Relaxed structures from a DFT study of the reaction SiH2Cl2(g) → SiHCl2* + H* (dissociative adsorption) at neighbouring atoms of two dimers in one row (bare Si and bare Si) on clean Si(001)-2×1

They can include metastable forms and reference structures, such as a clean host or a free molecule. Learned potentials proposed many of the starting structures, and made any amorphous part.

A slab (Cl2H34Si113), relaxed in r2SCAN+rVV10 with the first 64 atoms held:
149
Lattice="15.3748 0 0 0 15.3748 0 0 0 25" pbc="T T F"
H 1.922 0.789 6
H 5.766 0.789 6
H 9.609 0.789 6
H 13.453 0.789 6
H 1.922 3.055 6
H 5.766 3.055 6
H 9.609 3.055 6
H 13.453 3.055 6
H 1.922 4.633 6
H 5.766 4.633 6
H 9.609 4.633 6
H 13.453 4.633 6
H 1.922 6.899 6
H 5.766 6.899 6
H 9.609 6.899 6
H 13.453 6.899 6
H 1.922 8.476 6
H 5.766 8.476 6
H 9.609 8.476 6
H 13.453 8.476 6
H 1.922 10.742 6
H 5.766 10.742 6
H 9.609 10.742 6
H 13.453 10.742 6
H 1.922 12.32 6
H 5.766 12.32 6
H 9.609 12.32 6
H 13.453 12.32 6
H 1.922 14.586 6
H 5.766 14.586 6
H 9.609 14.586 6
H 13.453 14.586 6
Si 1.922 1.922 6.968
Si 5.766 1.922 6.968
Si 9.609 1.922 6.968
Si 13.453 1.922 6.968
Si 1.922 5.766 6.968
Si 5.766 5.766 6.968
Si 9.609 5.766 6.968
Si 13.453 5.766 6.968
Si 1.922 9.609 6.968
Si 5.766 9.609 6.968
Si 9.609 9.609 6.968
Si 13.453 9.609 6.968
Si 1.922 13.453 6.968
Si 5.766 13.453 6.968
Si 9.609 13.453 6.968
Si 13.453 13.453 6.968
Si 0 1.922 8.327
Si 3.844 1.922 8.327
Si 7.687 1.922 8.327
Si 11.531 1.922 8.327
Si 0 5.766 8.327
Si 3.844 5.766 8.327
Si 7.687 5.766 8.327
Si 11.531 5.766 8.327
Si 0 9.609 8.327
Si 3.844 9.609 8.327
Si 7.687 9.609 8.327
Si 11.531 9.609 8.327
Si 0 13.453 8.327
Si 3.844 13.453 8.327
Si 7.687 13.453 8.327
Si 11.531 13.453 8.327
Si 3.864 0 9.686
Si 7.629 -0.001 9.686
Si 11.543 0.002 9.689
Si 15.315 0.002 9.679
Si 3.901 3.84 9.675
Si 7.67 3.842 9.682
Si 11.59 3.843 9.685
Si 15.354 3.843 9.688
Si 3.863 7.687 9.683
Si 7.642 7.691 9.688
Si 11.557 7.689 9.683
Si 15.316 7.686 9.68
Si 3.903 11.533 9.678
Si 7.666 11.53 9.684
Si 11.583 11.529 9.686
Si 15.356 11.531 9.685
Si 1.893 -0.001 10.94
Si 1.951 3.842 10.939
Si 9.634 3.845 10.947
Si 1.895 7.686 10.94
Si 1.951 11.532 10.939
Si 9.579 0.002 10.958
Si 9.602 7.705 10.955
Si 9.628 11.529 10.952
Si 13.429 0.009 11.134
Si 5.785 3.83 11.124
Si 13.477 3.843 11.147
Si 5.744 7.69 11.132
Si 13.434 7.679 11.139
Si 5.784 11.538 11.133
Si 13.475 11.53 11.138
Si 5.741 15.372 11.145
Si 1.925 1.921 12.266
Si 9.606 1.93 12.289
Si 1.923 5.764 12.267
Si 9.648 5.775 12.252
Si 1.923 9.609 12.264
Si 9.607 9.619 12.292
Si 9.573 13.448 12.27
Si 1.924 13.453 12.268
Si 5.743 5.753 12.514
Si 5.752 9.613 12.534
Si 13.469 9.605 12.54
Si 13.471 13.461 12.531
Si 5.766 1.922 12.552
Si 13.451 1.921 12.558
Si 13.45 5.761 12.558
Si 5.771 13.453 12.554
Si 7.786 5.779 13.715
Si 0.111 1.813 13.803
Si 7.783 1.812 13.827
Si 3.739 2.027 13.803
Si 11.425 2.036 13.822
Si 3.739 5.651 13.802
Si 11.415 5.682 13.8
Si 0.109 5.867 13.801
Si 0.113 9.496 13.802
Si 7.779 9.624 13.77
Si 11.445 9.609 13.786
Si 3.736 9.719 13.799
Si 3.741 13.344 13.801
Si 11.436 13.428 13.758
Si 7.801 13.51 13.801
Si 0.111 13.562 13.805
Si 10.492 0.032 14.545
Si 1.002 3.841 14.536
Si 2.862 7.685 14.533
Si 0.991 11.529 14.536
Si 2.856 15.372 14.538
Si 8.712 3.815 14.563
Si 8.431 7.681 14.938
Si 10.822 7.658 14.915
Si 10.756 11.53 14.943
Si 8.357 11.553 14.993
Si 8.276 15.35 15.245
Si 0.632 0.001 15.265
Si 3.225 3.84 15.267
Si 10.932 3.859 15.263
Si 0.638 7.681 15.259
Si 3.215 11.532 15.261
H 7.846 11.543 16.393
Si 7.536 7.492 17.076
H 6.073 7.717 17.143
Cl 7.871 5.578 17.764
Cl 8.424 8.835 18.347

A slab (Cl2H34Si113), relaxed in r2SCAN+rVV10 with the first 64 atoms held:
149
Lattice="15.3748 0 0 0 15.3748 0 0 0 25" pbc="T T F"
H 1.922 0.789 6
H 5.766 0.789 6
H 9.609 0.789 6
H 13.453 0.789 6
H 1.922 3.055 6
H 5.766 3.055 6
H 9.609 3.055 6
H 13.453 3.055 6
H 1.922 4.633 6
H 5.766 4.633 6
H 9.609 4.633 6
H 13.453 4.633 6
H 1.922 6.899 6
H 5.766 6.899 6
H 9.609 6.899 6
H 13.453 6.899 6
H 1.922 8.476 6
H 5.766 8.476 6
H 9.609 8.476 6
H 13.453 8.476 6
H 1.922 10.742 6
H 5.766 10.742 6
H 9.609 10.742 6
H 13.453 10.742 6
H 1.922 12.32 6
H 5.766 12.32 6
H 9.609 12.32 6
H 13.453 12.32 6
H 1.922 14.586 6
H 5.766 14.586 6
H 9.609 14.586 6
H 13.453 14.586 6
Si 1.922 1.922 6.968
Si 5.766 1.922 6.968
Si 9.609 1.922 6.968
Si 13.453 1.922 6.968
Si 1.922 5.766 6.968
Si 5.766 5.766 6.968
Si 9.609 5.766 6.968
Si 13.453 5.766 6.968
Si 1.922 9.609 6.968
Si 5.766 9.609 6.968
Si 9.609 9.609 6.968
Si 13.453 9.609 6.968
Si 1.922 13.453 6.968
Si 5.766 13.453 6.968
Si 9.609 13.453 6.968
Si 13.453 13.453 6.968
Si 0 1.922 8.327
Si 3.844 1.922 8.327
Si 7.687 1.922 8.327
Si 11.531 1.922 8.327
Si 0 5.766 8.327
Si 3.844 5.766 8.327
Si 7.687 5.766 8.327
Si 11.531 5.766 8.327
Si 0 9.609 8.327
Si 3.844 9.609 8.327
Si 7.687 9.609 8.327
Si 11.531 9.609 8.327
Si 0 13.453 8.327
Si 3.844 13.453 8.327
Si 7.687 13.453 8.327
Si 11.531 13.453 8.327
Si 3.863 0 9.689
Si 7.625 0 9.683
Si 11.545 0 9.686
Si 15.311 0 9.68
Si 3.902 3.842 9.68
Si 7.668 3.841 9.683
Si 11.587 3.844 9.686
Si 15.349 3.844 9.686
Si 3.86 7.687 9.686
Si 7.639 7.688 9.683
Si 11.561 7.687 9.679
Si 15.314 7.688 9.681
Si 3.902 11.533 9.68
Si 7.669 11.534 9.683
Si 11.588 11.531 9.686
Si 15.352 11.53 9.688
Si 1.89 -0.001 10.94
Si 1.946 3.843 10.937
Si 9.628 3.837 10.948
Si 1.891 7.688 10.943
Si 9.599 7.685 10.938
Si 1.949 11.53 10.94
Si 9.63 11.537 10.948
Si 9.576 15.373 10.945
Si 5.743 0 11.148
Si 13.425 0 11.137
Si 5.79 3.835 11.135
Si 13.474 3.851 11.149
Si 5.748 7.687 11.132
Si 13.435 7.687 11.143
Si 5.791 11.54 11.135
Si 13.475 11.523 11.149
Si 1.924 1.923 12.264
Si 9.611 1.916 12.277
Si 1.921 5.762 12.265
Si 9.671 5.764 12.263
Si 1.925 9.61 12.272
Si 9.674 9.607 12.26
Si 1.924 13.452 12.266
Si 9.61 13.457 12.281
Si 13.455 1.92 12.545
Si 5.748 5.762 12.531
Si 5.749 9.612 12.532
Si 13.456 13.455 12.545
Si 5.771 1.923 12.561
Si 13.439 5.772 12.561
Si 13.441 9.603 12.562
Si 5.771 13.452 12.56
Si 0.106 1.817 13.798
Si 7.8 1.802 13.821
Si 3.736 2.031 13.804
Si 11.434 2.021 13.806
Si 3.731 5.656 13.798
Si 7.788 5.76 13.762
Si 11.415 5.771 13.825
Si 0.102 5.878 13.798
Si 0.104 9.498 13.801
Si 7.792 9.614 13.755
Si 11.416 9.601 13.824
Si 3.738 9.723 13.81
Si 3.737 13.35 13.804
Si 11.436 13.354 13.807
Si 0.106 13.56 13.799
Si 7.797 13.57 13.826
Si 2.849 0.002 14.538
Si 10.547 0 14.549
Si 0.983 3.849 14.531
Si 8.767 3.795 14.536
Si 2.866 7.689 14.544
Si 0.983 11.529 14.533
Si 8.763 11.577 14.539
Si 8.846 7.687 14.556
Si 10.97 3.875 15.217
Si 11.055 7.687 15.207
Si 10.969 11.497 15.213
Si 0.624 0.001 15.255
Si 8.321 0 15.285
Si 3.207 3.845 15.26
Si 0.641 7.687 15.26
Si 3.207 11.539 15.262
H 7.966 7.726 16.684
Cl 5.551 6.222 17.03
Cl 5.796 9.556 17.081
Si 6.736 7.805 17.526
H 7.046 7.759 18.964

A slab (Cl2H34Si113), relaxed in r2SCAN+rVV10 with the first 64 atoms held:
149
Lattice="15.3748 0 0 0 15.3748 0 0 0 25" pbc="T T F"
H 1.922 0.789 6
H 5.766 0.789 6
H 9.609 0.789 6
H 13.453 0.789 6
H 1.922 3.055 6
H 5.766 3.055 6
H 9.609 3.055 6
H 13.453 3.055 6
H 1.922 4.633 6
H 5.766 4.633 6
H 9.609 4.633 6
H 13.453 4.633 6
H 1.922 6.899 6
H 5.766 6.899 6
H 9.609 6.899 6
H 13.453 6.899 6
H 1.922 8.476 6
H 5.766 8.476 6
H 9.609 8.476 6
H 13.453 8.476 6
H 1.922 10.742 6
H 5.766 10.742 6
H 9.609 10.742 6
H 13.453 10.742 6
H 1.922 12.32 6
H 5.766 12.32 6
H 9.609 12.32 6
H 13.453 12.32 6
H 1.922 14.586 6
H 5.766 14.586 6
H 9.609 14.586 6
H 13.453 14.586 6
Si 1.922 1.922 6.968
Si 5.766 1.922 6.968
Si 9.609 1.922 6.968
Si 13.453 1.922 6.968
Si 1.922 5.766 6.968
Si 5.766 5.766 6.968
Si 9.609 5.766 6.968
Si 13.453 5.766 6.968
Si 1.922 9.609 6.968
Si 5.766 9.609 6.968
Si 9.609 9.609 6.968
Si 13.453 9.609 6.968
Si 1.922 13.453 6.968
Si 5.766 13.453 6.968
Si 9.609 13.453 6.968
Si 13.453 13.453 6.968
Si 0 1.922 8.327
Si 3.844 1.922 8.327
Si 7.687 1.922 8.327
Si 11.531 1.922 8.327
Si 0 5.766 8.327
Si 3.844 5.766 8.327
Si 7.687 5.766 8.327
Si 11.531 5.766 8.327
Si 0 9.609 8.327
Si 3.844 9.609 8.327
Si 7.687 9.609 8.327
Si 11.531 9.609 8.327
Si 0 13.453 8.327
Si 3.844 13.453 8.327
Si 7.687 13.453 8.327
Si 11.531 13.453 8.327
Si 3.863 0 9.69
Si 7.624 0 9.684
Si 11.545 0 9.686
Si 15.312 0 9.68
Si 3.903 3.842 9.68
Si 7.67 3.841 9.684
Si 11.587 3.844 9.687
Si 15.35 3.844 9.687
Si 3.86 7.687 9.685
Si 7.639 7.687 9.68
Si 11.564 7.688 9.677
Si 15.313 7.687 9.68
Si 3.903 11.533 9.68
Si 7.67 11.534 9.684
Si 11.587 11.531 9.687
Si 15.35 11.53 9.687
Si 1.89 -0.001 10.941
Si 9.575 0.002 10.946
Si 1.948 3.841 10.937
Si 1.892 7.687 10.942
Si 9.6 7.689 10.931
Si 1.949 11.533 10.937
Si 9.629 3.838 10.951
Si 9.629 11.538 10.951
Si 13.426 0 11.138
Si 5.791 3.832 11.135
Si 13.474 3.851 11.149
Si 5.748 7.686 11.129
Si 13.436 7.687 11.143
Si 5.791 11.541 11.135
Si 13.474 11.522 11.15
Si 5.742 -0.001 11.151
Si 1.922 1.922 12.266
Si 9.61 1.918 12.281
Si 1.921 5.761 12.265
Si 9.68 5.772 12.254
Si 1.92 9.613 12.265
Si 9.678 9.607 12.257
Si 1.923 13.452 12.268
Si 9.611 13.46 12.28
Si 13.457 1.92 12.545
Si 5.749 5.762 12.528
Si 5.749 9.611 12.528
Si 13.458 13.453 12.545
Si 5.771 1.922 12.566
Si 13.437 5.772 12.561
Si 13.437 9.602 12.562
Si 5.771 13.452 12.564
Si 7.804 5.761 13.737
Si 7.8 9.61 13.743
Si 0.106 1.812 13.801
Si 7.8 1.801 13.829
Si 3.734 2.029 13.806
Si 11.437 2.022 13.806
Si 3.733 5.651 13.802
Si 11.413 5.789 13.828
Si 0.101 5.871 13.797
Si 0.102 9.501 13.798
Si 11.413 9.586 13.828
Si 3.733 9.723 13.801
Si 3.735 13.345 13.807
Si 11.437 13.355 13.804
Si 0.107 13.557 13.802
Si 7.8 13.572 13.827
Si 2.841 0 14.536
Si 0.987 3.844 14.536
Si 8.763 3.796 14.54
Si 2.847 7.687 14.521
Si 0.989 11.526 14.539
Si 8.761 11.577 14.538
Si 10.554 0.001 14.55
Si 8.834 7.686 14.615
Si 10.967 3.883 15.206
Si 11.07 7.687 15.243
Si 10.966 11.494 15.201
Si 8.331 -0.001 15.287
Si 3.213 3.841 15.27
Si 0.632 7.685 15.253
Si 3.217 11.531 15.272
Si 0.619 15.373 15.265
H 5.679 7.649 15.529
H 7.99 7.69 16.384
Si 6.517 7.535 16.735
Cl 6.307 5.697 17.561
Cl 6.074 9.031 18.025
